Relaxed surfaces of GeNb3S6 (R-3c)

Miller indices refer to the conventional cell with roughly a = 5.8 Å, c = 40.3 Å. A slab's termination, or an adsorbate's site, needn't be the most stable one. Unless it was free, the lattice is the bulk crystal's, which may come from another functional.

A (0001) slab (4 Ge, 12 Nb and 24 S atoms), relaxed in r2SCAN+rVV10:
40
Lattice="5.7924 0 0 0 10.0328 0 0 0 28.2014" pbc="T T F"
Ge 5.754 10.03 7.796
S 4.804 1.722 9.165
S 1.937 3.365 9.184
S 4.845 5.011 9.197
S 1.949 6.673 9.185
S 4.791 8.316 9.166
S 1.947 10.022 9.153
Nb 2.86 1.679 10.717
Nb 0.033 3.351 10.746
Nb 2.917 5.016 10.737
Nb 0.036 6.679 10.721
Nb 2.863 8.354 10.746
Nb 5.776 10.031 10.747
S 1.917 0 12.298
S 4.815 1.672 12.283
S 1.938 3.344 12.309
S 4.844 5.017 12.303
S 1.941 6.688 12.312
S 4.821 8.355 12.287
Ge 2.896 1.672 14.101
Ge 0 6.689 14.101
S 3.855 0 15.893
S 0.977 1.672 15.918
S 3.876 3.344 15.903
S 0.971 5.022 15.914
S 3.852 6.689 15.889
S 0.949 8.36 15.898
Nb 2.932 1.666 17.485
Nb 0.016 3.346 17.454
Nb 2.929 5.023 17.456
Nb 5.756 6.698 17.48
Nb 2.875 8.361 17.465
Nb 5.759 10.026 17.456
S 0.988 1.623 19.037
S 3.845 3.355 19.049
S 1.002 5.061 19.035
S 3.844 6.705 19.016
S 0.947 8.366 19.004
S 3.855 10.012 19.017
Ge 0.038 3.347 20.406

A (11-29) slab (10 Ge, 30 Nb and 60 S atoms), relaxed in r2SCAN+rVV10 with the first 40 atoms held:
100
Lattice="10.0328 0 0 -1.6721 15.9883 0 0 0 26.545" pbc="T T F"
Ge 6.689 2.485 11.209
Nb 0 14.059 11.801
Nb 3.344 14.107 11.832
Nb 6.689 14.083 11.817
S 1.665 15.92 11.851
S 5.023 15.92 11.85
S 8.361 15.913 11.861
S -0.008 7.659 12.263
S 3.351 7.659 12.263
S 6.689 7.666 12.252
Ge 8.361 9.693 12.425
S -0.001 11.72 12.597
S 3.337 11.727 12.586
S 6.696 11.726 12.587
S 1.665 3.465 12.999
S 5.024 3.466 12.998
S 8.36 3.472 12.988
Nb 0 5.302 13.032
Nb 3.344 5.278 13.017
Nb 6.689 5.326 13.048
Ge 1.672 0.912 13.64
Nb 1.672 12.509 14.248
Nb 5.016 12.485 14.233
Nb 8.361 12.533 14.264
S 0.007 14.346 14.282
S 3.345 14.339 14.293
S 6.681 14.346 14.282
S 1.673 6.092 14.684
S 5.009 6.085 14.694
S 8.368 6.085 14.695
Ge 3.344 8.119 14.856
S 5.016 10.146 15.028
S 1.68 10.152 15.018
S 8.354 10.153 15.017
S 0.008 1.892 15.429
S 3.344 1.899 15.419
S 6.682 1.891 15.43
Nb 8.361 3.704 15.448
Nb 5.016 3.728 15.464
Nb 1.672 3.752 15.479
S 8.354 9.71 6.869
S 1.743 9.923 6.908
S 4.947 9.981 6.95
Ge 8.419 13.282 7.711
S 6.783 14.993 7.68
S -0.062 15.096 7.716
Ge 3.308 11.499 7.837
S 3.322 14.963 7.789
S 1.646 6.815 8.116
S 5.043 6.808 8.101
S 8.36 6.823 8.125
Nb 3.353 8.604 8.319
Nb 0.016 8.67 8.273
Nb 6.655 8.659 8.274
Ge 1.678 3.95 9.015
S 8.28 1.565 9.408
Nb 1.706 15.698 9.401
Nb 5.02 15.663 9.379
Nb 8.345 15.781 9.422
S 1.694 1.604 9.54
S 5.101 1.557 9.494
S 5.018 9.323 10.011
S 8.357 9.348 9.952
S 1.666 9.354 10
S 1.682 13.347 10.153
S 5.011 13.315 10.171
S 8.357 13.327 10.155
S 0.028 5.053 10.535
S 3.32 5.051 10.526
S 6.683 5.075 10.551
Nb 5.012 6.923 10.59
Nb 8.363 6.885 10.587
Nb 1.672 6.956 10.615
Ge 5.043 15.039 15.914
Nb 0.003 10.918 16.712
Nb 6.687 10.9 16.733
S 5.025 12.73 16.743
S 1.693 12.81 16.707
S 8.327 12.799 16.719
Nb 3.335 10.925 16.759
Ge 8.368 6.25 17.065
S 0.018 4.521 17.204
S 6.674 4.488 17.214
S 3.37 4.559 17.191
S 0.016 8.524 17.459
S 3.325 8.496 17.492
S 6.671 8.49 17.454
Nb 6.849 2.164 17.736
Nb -0.038 2.196 17.76
Nb 3.246 2.314 17.778
S 8.442 0.46 18.191
Ge -0.011 13.542 18.227
Nb 1.688 9.582 18.895
Nb 5.016 9.582 18.875
Nb 8.326 9.582 18.862
S 5.026 1.391 19.042
S -0.003 11.294 19.25
S 3.352 11.308 19.276
S 6.665 11.308 19.251
S 1.594 2.189 19.465

A (11-29) slab (10 Ge, 30 Nb and 60 S atoms), relaxed in r2SCAN+rVV10 with the first 39 atoms held:
100
Lattice="10.0328 0 0 -1.6721 15.9883 0 0 0 26.7749" pbc="T T F"
Nb 1.672 1.219 11.629
Nb 8.361 1.243 11.645
Nb 5.016 1.267 11.66
S 0.001 3.072 11.689
S 3.337 3.079 11.679
S 6.695 3.08 11.678
S -0.008 10.807 12.09
S 3.351 10.806 12.091
S 6.689 10.813 12.08
Ge 8.361 12.841 12.252
S -0.001 14.868 12.425
S 3.337 14.875 12.414
S 6.696 14.874 12.415
S 1.665 6.613 12.827
S 5.024 6.614 12.826
S 8.36 6.62 12.816
Nb 3.344 8.426 12.845
Nb 0 8.45 12.86
Nb 6.689 8.474 12.876
Ge 1.672 4.059 13.468
S 1.679 1.506 14.109
S 5.017 1.499 14.12
S 8.353 1.505 14.11
Nb 5.016 15.633 14.06
Nb 1.672 15.657 14.076
Nb 8.361 15.681 14.091
S 1.673 9.24 14.511
S 5.009 9.233 14.522
S 8.368 9.232 14.522
Ge 3.344 11.267 14.684
S 1.68 13.3 14.846
S 8.354 13.301 14.845
S 5.016 13.294 14.856
S 3.344 5.046 15.247
S 0.008 5.04 15.257
S 6.682 5.039 15.258
Nb 1.672 6.9 15.307
Nb 5.016 6.876 15.291
Nb 8.361 6.852 15.276
S 8.452 2.089 7.481
S 1.608 2.153 7.526
Ge 0.04 0.392 7.577
S 4.972 2.061 7.58
S 8.361 9.674 7.839
S 1.664 9.722 7.881
S 5.016 9.676 7.863
Nb -0.018 11.42 8.245
Nb 3.359 11.414 8.281
Nb 6.684 11.382 8.272
Ge 1.669 7.011 8.876
S 8.276 4.655 9.13
Nb 3.389 2.823 9.222
Nb 6.65 2.795 9.165
Nb -0.011 2.855 9.242
S 5.088 4.687 9.223
S 1.692 4.662 9.311
S 8.36 12.48 9.649
S 1.643 12.488 9.667
S 5.034 12.467 9.692
S 3.304 0.482 9.948
S -0.009 0.433 10.016
S 6.738 0.46 9.953
Ge 3.347 14.771 9.997
S 0.031 8.164 10.39
S 3.313 8.168 10.382
S 6.685 8.187 10.411
Nb 5.025 10.032 10.38
Nb 8.354 10.017 10.352
Nb 1.666 10.075 10.396
Ge 6.706 5.41 10.839
Ge 6.645 2.705 16.096
Nb 0.008 14.027 16.539
S 5.02 15.928 16.524
Nb 3.348 14.096 16.579
Nb 6.682 14.075 16.557
S -1.634 15.93 16.562
S 1.632 15.936 16.556
S 0.043 7.572 17.027
S 3.353 7.607 16.973
S 6.644 7.612 16.995
Ge 8.378 9.277 16.964
S 0.029 11.608 17.249
S 6.667 11.633 17.221
S 1.686 3.324 17.255
S 3.351 11.631 17.271
S 8.297 3.34 17.727
Nb -0.013 5.182 17.713
S 5.107 3.405 17.792
Nb 3.327 5.273 17.756
Nb 6.746 5.286 17.861
Ge 1.674 1.213 18.097
Nb 8.342 12.67 18.638
Nb 1.687 12.67 18.676
Nb 5.03 12.714 18.653
S 0.006 14.358 19.055
S 3.341 14.415 19.091
S 6.696 14.417 19.073
S 4.975 5.975 19.344
S 1.66 5.699 19.357
S 8.42 5.916 19.396

A (11-26) slab (8 Ge, 24 Nb and 48 S atoms), relaxed in r2SCAN+rVV10 with the first 32 atoms held:
80
Lattice="10.0328 0 0 3.3443 14.618 0 0 0 25.2492" pbc="T T F"
S 1.679 0.307 11.106
S 5.017 0.302 11.118
S 8.353 0.307 11.107
Nb 1.672 5.825 11.39
Nb 5.016 5.799 11.379
Nb 8.361 5.773 11.367
Nb 3.344 13.134 11.39
Nb 6.689 13.108 11.379
Nb 10.033 13.082 11.367
S 3.344 3.988 11.639
S 6.682 3.982 11.651
S 10.04 3.983 11.65
S 3.337 10.913 12.529
S 6.696 10.912 12.53
S 10.032 10.907 12.541
Ge 6.689 1.571 12.708
Ge 8.361 8.88 12.708
S 3.351 6.847 12.888
S 10.025 6.848 12.887
S 6.689 6.852 12.876
S 3.345 13.772 13.777
S 6.681 13.777 13.766
S 10.04 13.777 13.765
Nb 3.344 4.625 14.027
Nb 6.689 4.678 14.049
Nb 10.033 4.652 14.038
Nb 5.016 11.934 14.027
Nb 8.361 11.987 14.049
Nb 11.705 11.961 14.038
S 1.665 2.835 14.31
S 5.024 2.835 14.309
S 8.36 2.84 14.298
S 10.069 7.978 6.824
S 6.543 8.435 7.007
S 6.678 13.672 7.092
Ge 6.684 4.558 7.369
S 3.281 8.836 7.421
S 6.572 0.751 7.84
Ge 8.478 9.423 7.786
S 10.188 0.929 7.947
Nb 10.113 6.841 8.807
Nb 6.652 6.912 8.752
Nb 3.292 6.957 8.834
S 1.709 5.096 8.913
S 4.974 5.089 8.93
S 8.367 5.057 8.942
Nb 5.167 14.086 8.866
Nb 8.162 14.083 8.861
Nb 11.741 14.344 8.851
Ge 3.324 9.793 9.519
S 11.718 12.122 9.75
S 4.993 11.982 9.894
S 8.378 11.984 9.864
S 8.4 8.089 10.063
Ge 1.681 2.897 10.223
S 5.032 7.998 10.255
S 11.634 8.038 10.277
S 5.021 9.694 15.103
S 8.381 9.684 15.07
S 11.71 9.687 15.074
Ge 1.68 0.013 15.304
S 4.969 5.806 15.542
S 8.396 5.816 15.546
S 1.676 5.691 15.603
Nb 1.652 3.505 16.541
Nb 5.165 3.705 16.532
Nb 8.227 3.704 16.524
S 5.057 12.537 16.517
S 8.374 12.488 16.467
S 11.654 12.564 16.456
Nb 6.72 10.65 16.635
Nb 10.09 10.667 16.633
Nb 3.292 10.769 16.605
S 9.92 2.495 17.681
S 3.435 2.598 17.735
Ge 3.406 8.235 17.872
S 8.362 9.724 18.113
S 6.699 4.142 18.249
S 11.764 9.843 18.315
S 4.937 9.967 18.333

A (11-26) slab (8 Ge, 24 Nb and 48 S atoms), relaxed in r2SCAN+rVV10 with the first 28 atoms held:
80
Lattice="10.0328 0 0 3.3443 14.618 0 0 0 25.4391" pbc="T T F"
S 3.337 8.617 11.211
S 6.696 8.617 11.212
S 10.032 8.612 11.223
Ge 8.361 6.585 11.39
Ge 10.033 13.894 11.39
S 3.351 4.552 11.569
S 6.689 4.557 11.557
S 10.025 4.552 11.568
S 6.681 11.482 12.448
S 10.04 11.482 12.447
S 3.345 11.477 12.459
Nb 3.344 2.33 12.708
Nb 6.689 2.382 12.731
Nb 10.033 2.356 12.72
Nb 5.016 9.639 12.708
Nb 8.361 9.691 12.731
Nb 11.705 9.665 12.72
S 1.665 0.539 12.992
S 5.024 0.54 12.991
S 8.36 0.545 12.98
S 5.016 7.464 13.882
S 8.354 7.47 13.87
S 11.712 7.469 13.871
Ge 3.344 5.437 14.049
Ge 5.016 12.746 14.049
S 1.673 3.409 14.216
S 5.009 3.405 14.228
S 8.368 3.404 14.228
S 1.678 2.833 7.586
S 5.01 2.788 7.575
S 8.374 2.772 7.558
Nb 6.688 4.521 7.727
Nb 3.358 4.582 7.739
Nb 10.031 4.561 7.699
S 4.969 10.037 8.505
S 11.766 9.952 8.47
S 8.331 9.859 8.599
Ge 3.377 8.311 8.76
S 1.65 5.841 8.945
S 8.364 5.814 8.911
Ge 1.671 0.254 9.018
S 5.047 5.808 8.971
S 8.439 12.707 9.85
S 11.612 12.707 9.789
Nb 5.019 3.509 10.015
Nb 8.362 3.487 9.989
Nb 1.668 3.562 10.019
S 5.045 12.74 9.977
Nb 10.009 10.836 10.058
Nb 3.317 10.948 10.097
Nb 6.743 10.85 10.087
S 3.309 1.675 10.314
S 6.685 1.684 10.333
S 10.071 1.672 10.322
S 5.02 10.337 15.106
S 8.396 10.347 15.125
S 11.666 10.35 15.117
Nb 8.388 1.074 15.342
Nb 1.696 1.185 15.381
Nb 4.962 1.171 15.352
Nb 3.343 8.535 15.45
Nb 6.686 8.513 15.424
Nb 10.037 8.46 15.42
S 10.004 13.9 15.462
S 6.61 13.933 15.589
S 3.437 13.932 15.65
Ge 10.034 11.768 16.421
S 3.341 6.207 16.528
S 6.657 6.214 16.468
S 10.055 6.18 16.494
Ge 8.328 3.71 16.679
S 3.374 2.163 16.84
S 6.736 1.984 16.934
S 9.971 2.07 16.969
Nb 8.347 7.439 17.7
Nb 5.017 7.501 17.712
Nb 11.706 7.46 17.74
S 3.331 9.25 17.881
S 6.695 9.234 17.864
S 10.027 9.188 17.853

A (11-23) slab (8 Ge, 24 Nb and 48 S atoms), relaxed in r2SCAN+rVV10 with the first 24 atoms held:
80
Lattice="10.0328 0 0 -1.6721 13.7304 0 0 0 26.0156" pbc="T T F"
Nb 1.672 2.641 10.923
Nb 5.016 2.697 10.935
Nb 8.361 2.669 10.929
Ge 1.672 5.949 11.637
Nb 5.016 9.229 12.344
Nb 8.361 9.201 12.338
Nb 1.672 9.256 12.35
S 1.672 0.735 12.495
S 5.009 0.738 12.483
S 8.368 0.737 12.483
S 0.008 7.499 12.963
S 3.344 7.502 12.951
S 6.682 7.499 12.964
S 1.679 3.788 13.141
S 8.353 3.787 13.142
Ge 8.361 12.509 13.052
S 5.017 3.785 13.153
S -0.008 10.549 13.621
S 3.351 10.549 13.622
S 6.689 10.552 13.609
Nb 6.689 2.03 13.754
Nb 0 2.086 13.766
Nb 3.344 2.058 13.76
Ge 6.689 5.338 14.468
S 1.676 2.809 6.603
S 5.005 4.518 7.116
S 8.379 4.485 7.113
S 6.609 10.432 7.486
S 0.107 10.587 7.488
S 3.355 11.338 7.816
Ge 6.721 5.979 8.057
Ge 8.325 11.906 8.069
Nb 6.676 3.216 8.342
Nb 0.118 3.257 8.311
Nb 3.244 3.282 8.298
S -0.027 1.319 9.609
S 3.376 1.338 9.598
Nb 0.1 9.764 9.642
Nb 3.333 9.842 9.63
S 6.684 1.294 9.694
Nb 6.593 9.696 9.664
Ge 3.338 12.69 9.679
S 8.38 8.066 10.049
S 1.714 8.044 10.059
S 4.958 8.009 10.063
S 0.026 4.46 10.338
S 3.313 4.478 10.332
S 6.697 4.448 10.378
S 8.357 11.223 10.598
S 1.616 11.223 10.831
S 5.064 11.194 10.825
Nb 0.001 8.626 15.188
Nb 3.336 8.636 15.177
Nb 6.696 8.664 15.179
S 0.008 0.056 15.255
S 3.357 0.076 15.274
S 6.688 0.083 15.288
S 5.044 6.845 15.787
S 8.334 6.84 15.786
S 1.674 6.873 15.755
S 0.009 3.106 16.02
S 3.295 3.184 15.997
S 6.732 3.187 16.004
S 1.672 10.059 16.397
Nb 4.995 1.477 16.529
S 4.988 10.003 16.487
S 8.388 9.998 16.498
Nb 1.727 1.358 16.571
Nb 8.354 1.361 16.576
Nb 5.133 8.073 17.797
Nb 8.249 8.066 17.803
Nb 1.655 8.153 17.76
Ge 1.676 5.356 18.036
S 0.007 0.789 18.217
Ge 3.387 13.014 18.289
S 3.413 0.975 18.404
S 6.621 1.041 18.396
S -0.011 6.832 18.989
S 3.345 6.856 18.984
S 6.688 8.514 19.507

A (11-20) slab (8 Ge, 24 Nb and 48 S atoms), relaxed in r2SCAN+rVV10 with the first 34 atoms held:
80
Lattice="10.0328 0 0 3.3443 13.4214 0 0 0 26.3649" pbc="T T F"
S 3.352 1.795 11.244
S 10.026 1.795 11.243
S 3.337 4.915 11.244
S 6.695 4.915 11.243
S 6.688 1.795 11.256
S 10.033 4.915 11.256
Ge 5.016 0 12.213
Nb 1.672 3.327 12.213
Nb 5.016 3.384 12.213
Nb 8.361 3.355 12.213
Ge 1.672 6.711 12.213
Nb 8.361 10.038 12.213
Nb 5.016 10.066 12.213
Nb 11.705 10.094 12.213
S 3.344 8.506 13.17
S 6.682 8.506 13.183
S 10.04 8.506 13.182
S 3.351 11.626 13.183
S 6.689 11.626 13.17
S 10.025 11.626 13.182
S 5.009 1.795 14.139
S 8.368 1.795 14.14
S 1.679 4.915 14.139
S 8.353 4.915 14.14
S 1.672 1.795 14.153
S 5.017 4.915 14.153
Ge 0 0 15.11
Nb 6.689 3.327 15.11
Nb 3.344 3.355 15.11
Nb 10.033 3.384 15.11
Ge 6.689 6.711 15.11
Nb 3.344 10.038 15.11
Nb 6.689 10.094 15.11
Nb 10.033 10.066 15.11
S 11.713 9.991 7.599
S 5.017 10.067 7.576
S 8.353 10.141 7.597
S 8.446 1.858 8.223
S 8.275 4.849 8.222
S 1.602 1.821 8.28
S 4.968 1.85 8.349
S 1.72 4.858 8.348
S 5.084 4.889 8.28
Ge 10.024 0.388 9.211
Ge 6.697 6.321 9.209
Nb 6.661 3.281 9.274
Nb 3.344 3.355 9.309
Nb 10.059 3.428 9.274
Nb 3.367 10.059 9.328
Nb 6.666 10.073 9.328
Nb 10.031 10.065 9.314
S 4.996 8.483 10.32
S 8.383 8.492 10.307
S 11.706 8.454 10.295
S 5.038 11.649 10.321
S 11.682 11.638 10.309
S 8.359 11.676 10.294
S 8.364 8.416 15.97
S 11.704 11.711 16.03
S 5.053 8.477 16.133
S 11.704 8.482 16.09
S 8.371 11.649 16.053
S 4.995 11.683 16.088
S 3.363 1.667 17.041
S 3.376 5.013 17.047
S 6.725 1.683 17.05
S 10.046 1.716 17.081
S 6.701 4.99 17.084
S 10.056 5.029 17.081
Nb 5.016 3.319 17.648
Nb 1.72 3.358 17.647
Nb 8.374 3.359 17.675
Nb 8.385 9.909 17.804
Nb 5.09 10.12 17.833
Nb 11.548 10.158 17.828
Ge 8.794 12.505 18.267
Ge 11.794 7.385 18.381
S 10.022 8.792 19.222
S 3.306 9.161 19.18
S 6.833 11.166 19.182
